Relaxed structures from a DFT study of EtOH adsorbed on amorphous HfO2 with 6.7 OH per nm²

They can include metastable forms and reference structures, such as a clean host or a free molecule. Learned potentials proposed many of the starting structures, and made any amorphous part.

A slab (C2H20Hf28O64), relaxed in r2SCAN+rVV10 with the first 49 atoms held:
114
Lattice="11.0452 0 0 -0.3012 10.8186 0 0 0 34" pbc="T T F"
H 3.936 6.808 5
O 4.146 7.473 5.655
H 0.503 1.544 6.021
H 2.618 3.776 6.006
O 1.034 0.885 6.479
O 1.971 3.436 6.627
H 6.892 8.544 6.691
O 1.544 9.102 6.869
O 9.528 8.735 7.066
Hf 3.057 7.979 7.209
H 4.377 10.627 7.22
O 2.018 6.307 7.3
O 4.565 9.685 7.311
O 6.901 8.257 7.61
Hf -0.088 9.996 7.559
O 10.165 4.413 7.75
Hf 2.333 1.742 7.914
O 4.261 1.958 7.916
Hf 1.026 4.792 7.981
H 6.879 6.044 7.958
O 9.872 0.572 8.287
O 6.962 5.309 8.578
O 7.571 2.533 8.751
Hf 8.725 8.243 8.782
O 1.72 0.124 8.932
Hf 5.617 9.168 9.042
O 1.548 3.061 9.13
Hf 8.717 4.309 9.109
O 3.958 7.954 9.117
Hf 5.618 2.347 9.356
O 9.403 6.454 9.389
O 10.53 9.066 9.431
O 5.564 0.263 9.567
Hf 8.797 1.012 9.78
O 7.66 9.826 9.836
O 0.983 5.385 9.872
O 5.046 4.194 9.951
O 6.887 7.56 9.973
O 9.74 2.813 10.215
Hf 6.206 5.764 10.69
O 1.466 8.172 10.661
Hf 0.733 10.249 10.7
Hf -0.152 6.857 10.828
Hf 0.517 3.438 10.92
O 7.726 4.499 10.956
O 4.279 2.079 11.061
O 6.846 1.814 11.203
Hf 3.387 7.977 11.179
O 5.192 9.052 11.168
O 9.963 0.163 11.25
O 0.986 1.48 11.338
O 4.174 6.113 11.332
O 2.791 10.165 11.542
Hf 5.183 0.301 11.639
O 10.293 5.04 11.589
Hf 4.029 3.995 11.775
O 9.399 8.091 11.799
Hf 7.374 8.718 11.764
O 2.084 3.89 12.159
O 6.732 6.896 12.476
O 6.684 10.466 12.545
Hf 7.479 3.119 12.609
O 5.782 4.259 12.603
O 0.447 9.895 12.72
O 0.389 6.865 12.92
Hf 10.777 1.055 12.973
O -0.084 3.154 13.212
O 3.01 8.107 13.248
O 8.851 1.716 13.261
O 4.394 0.159 13.509
Hf 10.223 5.154 13.571
Hf 10.149 8.588 13.749
Hf 2.235 10.072 13.744
O 8.286 4.688 13.803
H 5.816 4.842 13.92
O 7.943 8.761 13.867
O 3.198 5.224 14.015
O 1.552 1.233 14.069
O 6.534 1.89 14.097
Hf 1.85 3.316 14.142
Hf 7.937 0.148 14.239
O 3.894 2.88 14.227
Hf 7.417 6.693 14.378
Hf 1.917 6.804 14.379
O 9.654 10.507 14.363
O 9.456 6.826 14.627
O 0.736 5.032 14.825
O 5.899 5.269 14.853
O 0.983 8.614 14.864
Hf 4.892 1.326 15.046
H 9.765 2.643 15.44
O 6.091 10.631 15.665
O 3.071 10.684 15.695
Hf 4.177 4.673 15.771
H 5.959 9.691 15.889
O 6.602 7.623 15.954
O 8.513 1.247 16.208
O 2.353 3.563 16.237
O 2.946 6.438 16.18
H 7.717 3.809 16.262
C 9.342 2.412 16.418
H 2.439 10.747 16.416
H 6.024 7.107 16.537
O 5.016 2.769 16.618
H 1.684 4.159 16.596
H 7.755 1.255 16.804
C 8.536 3.574 16.944
H 9.175 4.456 17.037
H 3.15 6.892 17.001
H 10.154 2.132 17.096
O 4.894 5.486 17.491
H 4.842 2.712 17.559
H 8.13 3.351 17.935
H 5.665 5.102 17.915

A slab (C2H20Hf28O64), relaxed in r2SCAN+rVV10 with the first 49 atoms held:
114
Lattice="11.0452 0 0 -0.3012 10.8186 0 0 0 34" pbc="T T F"
H 3.936 6.808 5
O 4.146 7.473 5.655
H 0.503 1.544 6.021
H 2.618 3.776 6.006
O 1.034 0.885 6.479
O 1.971 3.436 6.627
H 6.892 8.544 6.691
O 1.544 9.102 6.869
O 9.528 8.735 7.066
Hf 3.057 7.979 7.209
H 4.377 10.627 7.22
O 2.018 6.307 7.3
O 4.565 9.685 7.311
O 6.901 8.257 7.61
Hf -0.088 9.996 7.559
O 10.165 4.413 7.75
Hf 2.333 1.742 7.914
O 4.261 1.958 7.916
Hf 1.026 4.792 7.981
H 6.879 6.044 7.958
O 9.872 0.572 8.287
O 6.962 5.309 8.578
O 7.571 2.533 8.751
Hf 8.725 8.243 8.782
O 1.72 0.124 8.932
Hf 5.617 9.168 9.042
O 1.548 3.061 9.13
Hf 8.717 4.309 9.109
O 3.958 7.954 9.117
Hf 5.618 2.347 9.356
O 9.403 6.454 9.389
O 10.53 9.066 9.431
O 5.564 0.263 9.567
Hf 8.797 1.012 9.78
O 7.66 9.826 9.836
O 0.983 5.385 9.872
O 5.046 4.194 9.951
O 6.887 7.56 9.973
O 9.74 2.813 10.215
Hf 6.206 5.764 10.69
O 1.466 8.172 10.661
Hf 0.733 10.249 10.7
Hf -0.152 6.857 10.828
Hf 0.517 3.438 10.92
O 7.726 4.499 10.956
O 4.279 2.079 11.061
O 6.846 1.814 11.203
Hf 3.387 7.977 11.179
O 5.192 9.052 11.168
O 9.972 0.155 11.242
O 0.989 1.478 11.336
O 4.177 6.113 11.331
O 2.794 10.164 11.545
Hf 5.176 0.3 11.639
O 10.29 5.041 11.589
Hf 4.029 3.999 11.767
O 9.399 8.092 11.795
Hf 7.374 8.718 11.764
O 2.09 3.879 12.159
O 6.737 6.891 12.476
O 6.681 10.468 12.546
Hf 7.482 3.119 12.602
O 5.777 4.245 12.608
O 0.446 9.896 12.723
O 0.388 6.867 12.919
Hf 10.779 1.056 12.967
O 8.85 1.705 13.216
O -0.077 3.153 13.2
O 3.014 8.108 13.247
O 4.389 0.191 13.508
Hf 10.222 5.148 13.573
Hf 10.151 8.583 13.746
Hf 2.237 10.078 13.745
O 8.288 4.665 13.832
H 5.806 4.842 13.932
O 7.949 8.761 13.86
O 3.2 5.207 14.017
O 1.551 1.228 14.072
O 6.561 1.902 14.139
Hf 1.859 3.316 14.149
Hf 7.942 0.144 14.234
O 3.894 2.865 14.293
Hf 7.412 6.689 14.38
Hf 1.923 6.8 14.376
O 9.653 10.51 14.381
O 9.452 6.823 14.619
O 0.738 5.034 14.815
O 5.889 5.279 14.856
O 0.982 8.613 14.863
Hf 4.908 1.302 15.082
H 10.249 2.456 15.47
O 6.097 10.595 15.621
O 3.079 10.666 15.698
H 7.863 2.313 15.763
Hf 4.176 4.659 15.792
O 6.593 7.637 15.942
H 5.991 9.654 15.862
O 8.454 1.604 16.067
O 2.331 3.578 16.248
O 2.943 6.439 16.177
C 9.737 2.181 16.4
H 2.464 10.701 16.435
H 6.011 7.125 16.522
H 10.719 0.288 16.615
O 5.033 2.782 16.615
H 1.667 4.181 16.603
H 9.556 3.1 16.966
H 3.149 6.896 16.996
C 10.548 1.194 17.197
H 0.472 1.638 17.435
O 4.893 5.504 17.494
H 5.22 2.753 17.555
H 5.652 5.164 17.972
H 10.04 0.936 18.127

A slab (C2H20Hf28O64), relaxed in r2SCAN+rVV10 with the first 49 atoms held:
114
Lattice="11.0452 0 0 -0.3012 10.8186 0 0 0 34" pbc="T T F"
H 3.936 6.808 5
O 4.146 7.473 5.655
H 0.503 1.544 6.021
H 2.618 3.776 6.006
O 1.034 0.885 6.479
O 1.971 3.436 6.627
H 6.892 8.544 6.691
O 1.544 9.102 6.869
O 9.528 8.735 7.066
Hf 3.057 7.979 7.209
H 4.377 10.627 7.22
O 2.018 6.307 7.3
O 4.565 9.685 7.311
O 6.901 8.257 7.61
Hf -0.088 9.996 7.559
O 10.165 4.413 7.75
Hf 2.333 1.742 7.914
O 4.261 1.958 7.916
Hf 1.026 4.792 7.981
H 6.879 6.044 7.958
O 9.872 0.572 8.287
O 6.962 5.309 8.578
O 7.571 2.533 8.751
Hf 8.725 8.243 8.782
O 1.72 0.124 8.932
Hf 5.617 9.168 9.042
O 1.548 3.061 9.13
Hf 8.717 4.309 9.109
O 3.958 7.954 9.117
Hf 5.618 2.347 9.356
O 9.403 6.454 9.389
O 10.53 9.066 9.431
O 5.564 0.263 9.567
Hf 8.797 1.012 9.78
O 7.66 9.826 9.836
O 0.983 5.385 9.872
O 5.046 4.194 9.951
O 6.887 7.56 9.973
O 9.74 2.813 10.215
Hf 6.206 5.764 10.69
O 1.466 8.172 10.661
Hf 0.733 10.249 10.7
Hf -0.152 6.857 10.828
Hf 0.517 3.438 10.92
O 7.726 4.499 10.956
O 4.279 2.079 11.061
O 6.846 1.814 11.203
Hf 3.387 7.977 11.179
O 5.192 9.052 11.168
O 9.964 0.164 11.261
O 0.983 1.48 11.34
O 4.171 6.115 11.328
Hf 5.168 0.302 11.633
O 10.299 5.04 11.596
O 2.798 10.174 11.553
Hf 4.016 4.002 11.743
O 9.413 8.099 11.781
Hf 7.383 8.678 11.757
O 2.086 3.86 12.165
O 6.774 6.863 12.486
O 6.688 10.451 12.493
Hf 7.478 3.14 12.617
O 5.754 4.245 12.597
O 0.457 9.911 12.731
O 0.393 6.875 12.915
Hf 10.789 1.068 12.988
O 8.858 1.728 13.245
O -0.077 3.158 13.234
O 3.014 8.107 13.245
O 4.424 0.179 13.525
Hf 10.198 5.158 13.581
Hf 10.154 8.606 13.736
O 8.274 4.689 13.789
H 5.742 4.946 13.84
O 7.97 8.78 13.835
Hf 2.255 10.091 13.753
O 3.171 5.188 14.014
Hf 7.916 0.14 14.136
O 1.572 1.23 14.075
O 6.564 1.882 14.097
Hf 1.845 3.331 14.165
O 3.889 2.865 14.348
Hf 1.912 6.81 14.368
O 9.637 10.534 14.4
Hf 7.397 6.735 14.466
O 9.463 6.863 14.608
O 0.725 5.057 14.83
O 5.805 5.371 14.776
O 0.997 8.618 14.871
Hf 4.949 1.309 15.099
Hf 4.185 4.642 15.748
O 6.29 7.973 15.669
O 3.119 10.669 15.71
O 6.236 10.688 15.683
H 6.121 9.707 15.828
O 2.961 6.426 16.19
O 2.337 3.617 16.267
H 5.715 7.498 16.282
H 2.501 10.742 16.441
O 7.751 5.782 16.544
O 5.055 2.803 16.615
H 1.663 4.22 16.606
H 6.842 5.604 16.915
H 10.407 5.734 16.876
H 3.187 7.004 16.92
H 8.684 7.521 17.168
H 5.736 2.971 17.269
O 5.25 5.469 17.362
C 8.512 6.503 17.531
C 9.822 5.798 17.795
H 9.648 4.788 18.171
H 5.01 5.392 18.287
H 7.906 6.576 18.439
H 10.402 6.351 18.536

A slab (C2H20Hf28O64), relaxed in r2SCAN+rVV10 with the first 49 atoms held:
114
Lattice="11.0452 0 0 -0.3012 10.8186 0 0 0 34" pbc="T T F"
H 3.936 6.808 5
O 4.146 7.473 5.655
H 0.503 1.544 6.021
H 2.618 3.776 6.006
O 1.034 0.885 6.479
O 1.971 3.436 6.627
H 6.892 8.544 6.691
O 1.544 9.102 6.869
O 9.528 8.735 7.066
Hf 3.057 7.979 7.209
H 4.377 10.627 7.22
O 2.018 6.307 7.3
O 4.565 9.685 7.311
O 6.901 8.257 7.61
Hf -0.088 9.996 7.559
O 10.165 4.413 7.75
Hf 2.333 1.742 7.914
O 4.261 1.958 7.916
Hf 1.026 4.792 7.981
H 6.879 6.044 7.958
O 9.872 0.572 8.287
O 6.962 5.309 8.578
O 7.571 2.533 8.751
Hf 8.725 8.243 8.782
O 1.72 0.124 8.932
Hf 5.617 9.168 9.042
O 1.548 3.061 9.13
Hf 8.717 4.309 9.109
O 3.958 7.954 9.117
Hf 5.618 2.347 9.356
O 9.403 6.454 9.389
O 10.53 9.066 9.431
O 5.564 0.263 9.567
Hf 8.797 1.012 9.78
O 7.66 9.826 9.836
O 0.983 5.385 9.872
O 5.046 4.194 9.951
O 6.887 7.56 9.973
O 9.74 2.813 10.215
Hf 6.206 5.764 10.69
O 1.466 8.172 10.661
Hf 0.733 10.249 10.7
Hf -0.152 6.857 10.828
Hf 0.517 3.438 10.92
O 7.726 4.499 10.956
O 4.279 2.079 11.061
O 6.846 1.814 11.203
Hf 3.387 7.977 11.179
O 5.192 9.052 11.168
O 9.972 0.172 11.254
O 0.998 1.491 11.347
O 4.184 6.123 11.345
Hf 5.149 0.295 11.634
O 10.285 5.046 11.606
O 2.791 10.188 11.55
Hf 7.389 8.703 11.739
Hf 4.042 3.963 11.82
O 9.415 8.107 11.795
O 2.075 3.982 12.146
O 6.766 6.896 12.472
O 6.699 10.467 12.477
Hf 7.495 3.139 12.572
O 5.818 4.307 12.595
O 0.452 9.917 12.731
O 0.391 6.877 12.928
Hf 10.788 1.069 12.988
O -0.063 3.16 13.208
O 3.006 8.122 13.247
O 8.861 1.738 13.254
O 4.465 0.086 13.535
Hf 10.24 5.16 13.592
Hf 10.161 8.617 13.754
O 7.945 8.788 13.838
Hf 2.255 10.095 13.765
O 3.876 2.814 13.916
O 8.303 4.661 13.885
H 5.814 4.921 13.894
O 6.552 1.901 14.036
Hf 7.896 0.153 14.136
O 1.55 1.238 14.082
Hf 1.877 3.33 14.109
O 3.231 5.258 14.073
Hf 1.918 6.821 14.38
Hf 7.429 6.757 14.395
O 9.62 10.539 14.395
O 9.469 6.852 14.619
O 0.764 5.027 14.825
O 5.898 5.368 14.82
O 0.992 8.646 14.866
Hf 4.879 1.437 14.991
H 7.883 4.014 15.527
O 3.094 10.802 15.7
O 6.21 10.813 15.693
Hf 4.222 4.838 15.842
H 9.098 2.181 15.877
O 6.647 7.707 15.957
H 6.078 9.905 16.02
O 2.536 3.493 16.166
O 2.887 6.525 16.221
H 2.764 0.124 16.412
O 5.189 2.999 16.405
O 7.79 3.689 16.449
H 6.158 3.163 16.538
H 6.079 7.21 16.569
C 8.909 2.85 16.731
H 1.843 3.918 16.685
H 9.809 3.469 16.853
H 3.051 7.037 17.016
O 4.971 5.756 17.469
H 7.751 1.421 17.842
H 5.692 5.323 17.935
C 8.627 2.056 17.983
H 9.478 1.418 18.226
H 8.444 2.724 18.825
